Relaxed structures from a DFT study of interstitial Cu at the I2 stacking fault on (0001) in ZnO (P63mc)

They can include metastable forms and reference structures, such as a clean host or a free molecule. Learned potentials proposed many of the starting structures, and made any amorphous part.

A guest at one site (CuO120Zn120, charge +1), relaxed in r2SCAN:
241
Lattice="9.7068 -5.6042 0 0 11.2085 0 -1.6178 -0.934 26.0828" pbc="T T T"
Zn 1.622 2.801 0.007
O 6.482 0 1.947
O 1.627 8.41 1.947
O 4.867 -2.803 1.952
O 8.107 -2.809 1.978
O 0.007 0.014 1.978
O 3.244 0.008 1.977
O 1.627 2.804 1.996
O 4.856 2.796 1.974
O 8.098 2.809 1.952
O 0.014 5.602 1.977
O 3.235 5.604 1.974
O 6.484 5.608 1.952
Zn 6.479 -3.738 2.573
Zn 1.622 -0.938 2.563
Zn 4.87 -0.936 2.558
Zn 8.091 -0.934 2.564
Zn 0.012 1.871 2.616
Zn 3.243 1.869 2.605
Zn 6.489 1.864 2.559
Zn 1.626 4.671 2.605
Zn 4.868 4.675 2.55
Zn 8.095 4.672 2.573
Zn 0.01 7.482 2.558
Zn 3.244 7.484 2.56
O 1.619 -0.944 4.546
O 4.878 -0.937 4.539
O 8.085 -0.934 4.546
O 6.501 1.862 4.541
O 4.881 4.682 4.532
O 0.013 7.489 4.539
O 3.249 7.495 4.541
O 6.482 -3.736 4.556
O 0.028 1.88 4.622
O 3.246 1.872 4.611
O 1.63 4.671 4.611
O 8.098 4.674 4.556
Zn 3.249 -0.037 5.125
Zn 4.903 2.821 5.125
Zn -0.022 5.628 5.125
Zn 3.281 5.632 5.125
Zn 4.869 -2.797 5.171
Zn 8.082 -2.79 5.166
Zn 0.011 -0.018 5.166
Zn 6.475 0.005 5.178
Zn 1.642 2.812 5.22
Zn 8.105 2.806 5.171
Zn 6.489 5.61 5.178
Zn 1.628 8.401 5.179
O 3.248 -0.075 7.11
O 4.929 2.835 7.108
O -0.055 5.646 7.11
O 3.305 5.647 7.108
O 4.875 -2.798 7.151
O 8.082 -2.785 7.159
O 0.015 -0.021 7.159
O 6.464 0.01 7.161
O 8.107 2.813 7.151
O 6.494 5.613 7.16
O 1.626 8.388 7.161
O 1.666 2.826 7.316
Zn 3.411 1.767 7.602
Zn 1.622 4.866 7.602
Zn -0.047 1.837 7.679
Zn 6.47 -3.739 7.789
Zn 1.629 -0.958 7.788
Zn 4.876 -0.952 7.806
Zn 8.078 -0.918 7.788
Zn 6.512 1.872 7.792
Zn 4.879 4.681 7.782
Zn 8.09 4.664 7.789
Zn -0.001 7.495 7.806
Zn 3.263 7.499 7.792
Zn 1.886 2.952 9.464
O 3.381 1.802 9.621
O 1.637 4.823 9.621
O -0.078 1.819 9.712
O 6.442 -3.75 9.769
O 1.627 -0.947 9.766
O 4.852 -0.934 9.78
O 8.085 -0.926 9.766
O 6.494 1.86 9.765
O 8.066 4.646 9.769
O 4.841 4.659 9.759
O 0.003 7.465 9.78
O 3.244 7.489 9.765
Zn 4.842 -2.791 10.425
Zn 7.984 -2.761 10.413
Zn -0.014 -0.118 10.413
Zn 3.227 0.001 10.421
Zn 6.461 0.007 10.417
Zn 4.897 2.801 10.415
Zn 8.096 2.78 10.425
Zn 0 5.59 10.421
Zn 3.26 5.636 10.415
Zn 6.459 5.593 10.413
Zn 1.622 8.388 10.417
Cu 0.715 2.277 11.298
O 4.843 -2.82 12.398
O 8.066 -2.804 12.41
O -0.01 -0.024 12.41
O 3.234 -0.023 12.397
O 6.458 -0.008 12.394
O 4.834 2.792 12.383
O 8.071 2.796 12.398
O -0.017 5.609 12.397
O 3.221 5.587 12.383
O 6.458 5.593 12.388
O 1.607 8.393 12.394
O 1.566 2.768 12.801
Zn 3.228 -1.898 13.048
Zn 4.846 0.929 13.047
Zn 8.062 0.937 13.048
Zn 6.455 3.729 13.043
Zn 1.613 6.529 13.047
Zn 4.842 6.522 13.043
Zn 8.065 -4.688 13.057
Zn 6.435 -1.868 13.06
Zn 3.247 3.739 13.069
Zn -0.014 9.303 13.06
Zn 1.648 0.792 13.198
Zn -0.105 3.827 13.198
O 8.082 -4.678 15.024
O 3.22 -1.889 15.02
O 6.445 -1.872 15.029
O 4.834 0.929 15.018
O 8.066 0.926 15.02
O 6.463 3.73 15.014
O 1.606 6.519 15.018
O 4.848 6.529 15.014
O -0.013 9.314 15.029
O 1.608 0.879 15.134
O 3.241 3.736 15.051
O -0.049 3.75 15.134
Zn 6.461 -3.742 15.666
Zn 1.604 -1 15.721
Zn 4.824 -0.938 15.67
Zn 8.028 -0.918 15.721
Zn -0.014 1.857 15.694
Zn 3.229 1.87 15.689
Zn 6.451 1.867 15.665
Zn 1.619 4.658 15.689
Zn 4.857 4.669 15.678
Zn 8.082 4.659 15.666
Zn -0.015 7.444 15.67
Zn 3.227 7.45 15.665
O 6.461 -3.744 17.634
O 4.839 -0.942 17.638
O 6.46 1.862 17.634
O 4.849 4.665 17.644
O 8.08 4.661 17.634
O -0.011 7.459 17.638
O 3.227 7.461 17.634
O 1.608 -0.96 17.677
O 8.065 -0.935 17.677
O -0.012 1.858 17.661
O 3.23 1.861 17.656
O 1.612 4.664 17.656
Zn 8.076 -4.681 18.279
Zn 3.234 -1.886 18.29
Zn 6.449 -1.882 18.287
Zn 1.61 0.921 18.278
Zn 4.847 0.924 18.281
Zn 8.075 0.937 18.29
Zn -0.012 3.731 18.278
Zn 3.232 3.731 18.284
Zn 6.464 3.728 18.277
Zn 1.609 6.533 18.281
Zn 4.846 6.531 18.277
Zn -0.02 9.323 18.287
O 8.082 -4.677 20.249
O 6.467 3.731 20.247
O 4.849 6.533 20.247
O 3.234 -1.877 20.258
O 6.462 -1.876 20.256
O 1.613 0.927 20.251
O 4.85 0.927 20.252
O 8.083 0.932 20.258
O -0.006 3.731 20.251
O 3.232 3.731 20.254
O 1.613 6.534 20.252
O -0.009 9.332 20.256
Zn 6.467 -3.744 20.881
Zn 1.612 -0.94 20.876
Zn 4.849 -0.939 20.886
Zn 8.083 -0.941 20.876
Zn -0.005 1.862 20.875
Zn 3.229 1.862 20.877
Zn 6.464 1.865 20.881
Zn 1.612 4.663 20.877
Zn 4.85 4.665 20.878
Zn 8.083 4.666 20.881
Zn -0.004 7.466 20.886
Zn 3.232 7.463 20.881
O 6.474 -3.741 22.854
O 1.616 -0.936 22.851
O 4.854 -0.938 22.859
O 8.09 -0.94 22.851
O -0.001 1.864 22.85
O 3.232 1.864 22.852
O 6.47 1.866 22.855
O 1.616 4.664 22.852
O 4.852 4.666 22.853
O 8.089 4.67 22.854
O 0 7.47 22.859
O 3.236 7.468 22.855
Zn 8.092 -4.672 23.48
Zn 3.232 -1.871 23.471
Zn 6.474 -1.874 23.476
Zn 1.615 0.932 23.477
Zn 4.85 0.933 23.472
Zn 8.088 0.927 23.471
Zn -0.001 3.73 23.477
Zn 3.234 3.732 23.475
Zn 6.473 3.735 23.472
Zn 1.618 6.531 23.472
Zn 4.856 6.535 23.472
Zn -0.001 9.341 23.476
O 3.234 -1.867 25.45
O 4.854 0.937 25.449
O 8.092 0.927 25.45
O 6.481 3.739 25.449
O 1.624 6.532 25.449
O 4.864 6.54 25.449
O 8.099 -4.668 25.458
O 6.48 -1.873 25.456
O 1.617 0.935 25.457
O 0.004 3.73 25.457
O 3.238 3.734 25.456
O 0.003 9.345 25.456
Zn 3.242 -3.738 26.055
Zn 6.48 -3.74 26.076
Zn -1.614 -0.929 26.076
Zn 1.621 -0.931 26.074
Zn 4.858 -0.935 26.05
Zn 3.236 1.865 26.071
Zn 6.476 1.869 26.055
Zn -1.61 4.666 26.074
Zn 1.618 4.667 26.071
Zn 4.86 4.671 26.056
Zn 0.004 7.471 26.05

A guest at one site (CuO120Zn120, charge +1), relaxed in r2SCAN:
241
Lattice="9.7068 -5.6042 0 0 11.2085 0 -1.6178 -0.934 26.0828" pbc="T T T"
Zn 4.848 -2.799 -0.001
Zn 8.085 -2.804 -0.002
Zn 3.229 0.002 0.003
Zn 6.463 0.002 -0.001
Zn 9.703 0 -0.001
Zn 1.612 2.802 0.003
Zn 4.845 2.801 0
Zn 8.081 2.803 -0.002
Zn 3.229 5.603 -0.001
Zn 6.464 5.603 -0.002
Zn 9.702 5.606 0.002
Zn 1.611 8.41 -0.002
O 4.851 -2.798 1.975
O 8.088 -2.804 1.974
O -0.004 0.002 1.98
O 3.23 0.003 1.98
O 6.465 0.003 1.976
O 1.614 2.803 1.98
O 4.845 2.801 1.976
O 8.082 2.805 1.973
O -0.001 5.606 1.975
O 3.231 5.604 1.976
O 6.467 5.603 1.973
O 1.612 8.413 1.974
Zn 6.468 -3.737 2.586
Zn 1.614 -0.931 2.6
Zn 4.848 -0.931 2.597
Zn 8.085 -0.934 2.582
Zn -0.003 1.87 2.6
Zn 3.23 1.869 2.604
Zn 6.465 1.872 2.591
Zn 1.614 4.671 2.597
Zn 4.85 4.67 2.591
Zn 8.084 4.672 2.594
Zn -0.006 7.477 2.586
Zn 3.23 7.475 2.582
O 6.472 -3.739 4.565
O 1.617 -0.93 4.583
O 4.851 -0.93 4.58
O 8.087 -0.936 4.561
O 0 1.872 4.583
O 3.231 1.87 4.588
O 6.466 1.876 4.571
O 1.616 4.672 4.58
O 4.854 4.668 4.571
O 8.086 4.673 4.575
O -0.006 7.481 4.565
O 3.229 7.478 4.561
Zn 4.853 -2.808 5.168
Zn 8.082 -2.799 5.184
Zn -0.006 0.001 5.186
Zn 3.234 0.002 5.198
Zn 6.477 0.007 5.172
Zn 1.615 2.806 5.198
Zn 4.851 2.805 5.194
Zn 8.085 2.805 5.189
Zn -0.009 5.613 5.168
Zn 3.241 5.612 5.172
Zn 6.468 5.606 5.189
Zn 1.613 8.405 5.184
O 4.86 -2.816 7.148
O -0.013 5.624 7.148
O 8.08 -2.798 7.168
O -0.007 0 7.174
O 3.24 -0.002 7.194
O 6.49 0.012 7.153
O 1.615 2.814 7.194
O 4.845 2.802 7.182
O 8.082 2.804 7.172
O 3.252 5.622 7.153
O 6.465 5.604 7.172
O 1.613 8.403 7.168
Zn 4.889 -0.951 7.724
Zn 1.617 4.716 7.724
Zn 6.47 -3.741 7.791
Zn 1.606 -0.942 7.766
Zn 8.098 -0.93 7.78
Zn -0.017 1.869 7.766
Zn 3.234 1.872 7.784
Zn 6.468 1.869 7.787
Zn 4.849 4.673 7.787
Zn 8.078 4.668 7.78
Zn -0.008 7.48 7.791
Zn 3.24 7.484 7.78
O 4.935 -0.973 9.706
O 1.622 4.767 9.706
O 6.481 -3.753 9.777
O 1.616 -0.931 9.765
O 8.12 -0.939 9.763
O -0.001 1.872 9.765
O 3.204 1.854 9.807
O 6.449 1.863 9.774
O 4.834 4.66 9.774
O 8.075 4.666 9.764
O -0.013 7.496 9.777
O 3.243 7.508 9.763
Zn 3.311 -0.082 10.211
Zn 1.581 2.915 10.211
Zn -0.01 -0.002 10.348
Zn 4.874 -2.811 10.402
Zn 8.084 -2.799 10.391
Zn 6.506 -0.006 10.381
Zn 4.843 2.8 10.398
Zn 8.064 2.804 10.391
Zn -0.001 5.634 10.402
Zn 3.244 5.644 10.381
Zn 6.457 5.588 10.391
Zn 1.614 8.407 10.391
O -0.199 -0.111 12.325
O 3.46 -0.064 12.25
O 1.671 3.035 12.25
O 4.854 -2.775 12.386
O 8.091 -2.806 12.382
O 6.542 -0.032 12.365
Zn 2.288 1.325 12.391
O 4.81 2.781 12.398
O 8.029 2.756 12.38
O 0.02 5.598 12.386
O 6.398 5.582 12.38
O 3.24 5.688 12.365
O 1.612 8.416 12.382
Zn 7.947 -4.644 13.017
Zn 3.22 -1.872 13.032
Zn 6.474 -1.874 13.034
Zn 8.124 0.906 13.04
Zn -0.015 3.731 13.032
Zn 6.449 3.728 13.032
Zn 1.61 6.551 13.034
Zn 4.843 6.589 13.04
Zn -0.052 9.211 13.017
Zn 5.019 0.928 13.054
Zn 3.309 3.889 13.054
Cu 0.713 0.416 13.793
O 8.068 -4.67 15.018
O 3.238 -1.876 15.005
O 6.466 -1.87 15.012
O 4.854 0.929 15.007
O 8.08 0.934 15.014
O -0.009 3.749 15.005
O 3.228 3.746 15.007
O 6.457 3.733 15.008
O 1.61 6.541 15.012
O 4.845 6.537 15.014
O -0.014 9.328 15.018
O 1.592 0.923 15.287
Zn 6.446 -3.73 15.675
Zn 4.851 -0.94 15.665
Zn 8.072 -0.925 15.663
Zn 3.267 1.891 15.67
Zn 6.473 1.873 15.671
Zn 1.608 4.678 15.665
Zn 4.855 4.676 15.671
Zn 8.068 4.662 15.672
Zn -0.011 7.454 15.675
Zn 3.231 7.46 15.663
Zn 1.641 -1.044 15.766
Zn -0.088 1.949 15.766
O 6.456 -3.737 17.637
O 4.843 -0.937 17.629
O 8.079 -0.934 17.629
O 3.235 1.872 17.636
O 6.461 1.866 17.632
O 1.606 4.67 17.629
O 4.843 4.669 17.632
O 8.076 4.667 17.636
O -0.012 7.467 17.637
O 3.227 7.47 17.629
O 1.61 -0.964 17.702
O -0.034 1.883 17.702
Zn 8.058 -4.682 18.304
Zn 3.249 -1.884 18.309
Zn 6.464 -1.868 18.279
Zn 1.61 0.934 18.264
Zn 4.845 0.93 18.281
Zn 8.075 0.931 18.281
Zn 3.224 3.737 18.281
Zn 6.456 3.732 18.281
Zn -0.011 3.762 18.309
Zn 1.61 6.539 18.279
Zn 4.84 6.534 18.281
Zn -0.03 9.326 18.304
O 6.463 -1.868 20.245
O 1.609 0.933 20.238
O 4.845 0.932 20.246
O 8.078 0.932 20.246
O 3.226 3.737 20.246
O 6.46 3.734 20.245
O 1.609 6.538 20.245
O 4.843 6.537 20.246
O 8.073 -4.675 20.264
O 3.233 -1.873 20.266
O -0.009 3.743 20.266
O -0.016 9.335 20.264
Zn 6.456 -3.734 20.891
Zn 1.608 -0.932 20.88
Zn 4.85 -0.932 20.893
Zn 8.075 -0.933 20.894
Zn -0.007 1.865 20.88
Zn 3.224 1.866 20.88
Zn 6.461 1.867 20.885
Zn 1.614 4.673 20.893
Zn 4.844 4.669 20.885
Zn 8.074 4.666 20.897
Zn -0.009 7.465 20.891
Zn 3.226 7.466 20.894
O 3.227 1.868 22.849
O 6.462 -3.735 22.858
O 1.61 -0.934 22.851
O 4.847 -0.934 22.859
O 8.079 -0.934 22.86
O -0.008 1.867 22.851
O 6.463 1.868 22.853
O 1.611 4.671 22.859
O 4.845 4.669 22.853
O 8.079 4.669 22.862
O -0.008 7.47 22.858
O 3.227 7.47 22.86
Zn 8.083 -4.669 23.485
Zn 3.226 -1.867 23.484
Zn 6.462 -1.869 23.492
Zn 1.609 0.933 23.483
Zn 4.844 0.936 23.485
Zn 8.079 0.935 23.488
Zn -0.008 3.734 23.484
Zn 3.228 3.733 23.485
Zn 6.462 3.735 23.488
Zn 1.609 6.538 23.492
Zn 4.846 6.536 23.488
Zn -0.006 9.341 23.485
O 8.085 -4.67 25.458
O 3.228 -1.866 25.457
O 6.465 -1.867 25.463
O 1.611 0.934 25.456
O 4.846 0.936 25.457
O 8.082 0.935 25.46
O -0.006 3.735 25.457
O 3.229 3.735 25.457
O 6.466 3.737 25.459
O 1.611 6.539 25.463
O 4.847 6.538 25.46
O -0.006 9.343 25.458
